Relaxed structures from a DFT study of the gas-phase oxidative addition Ru(C6H6) + H2O → RuH(C6H6)(OH)

They can include metastable forms and fragments. Learned potentials proposed many of the starting structures.

A free molecule (6 C, 8 H, 1 O and 1 Ru atoms, singlet), relaxed in ωB97X-D3(BJ):
16
pbc="F F F"
Ru -0.026 0.912 -0.104
C -1.434 -0.733 -0.32
H -2.462 -0.643 -0.671
C -0.367 -0.828 -1.259
H -0.595 -0.836 -2.327
C 0.995 -0.986 -0.821
H 1.795 -1.092 -1.556
C 1.296 -0.822 0.529
H 2.335 -0.799 0.865
C 0.236 -0.5 1.449
H 0.477 -0.255 2.485
C -1.129 -0.567 1.047
H -1.919 -0.348 1.766
H -1.183 2.031 0.018
O 1.207 2.303 -0.546
H 0.773 3.164 -0.554

The reactants' complex (6 C, 8 H, 1 O and 1 Ru atoms, triplet), relaxed in ωB97X-D3(BJ):
16
pbc="F F F"
Ru -0.556 -0.369 0.661
C 1.405 -1.09 0.083
H 2.072 -1.761 0.628
C 1.517 0.323 0.252
H 2.274 0.735 0.922
C 0.65 1.192 -0.469
H 0.733 2.274 -0.337
C -0.336 0.658 -1.342
H -1.012 1.328 -1.878
C -0.456 -0.751 -1.509
H -1.213 -1.16 -2.182
C 0.422 -1.628 -0.803
H 0.335 -2.709 -0.931
O -2.059 0.737 2.025
H -1.9 0.542 2.957
H -1.876 1.678 1.922
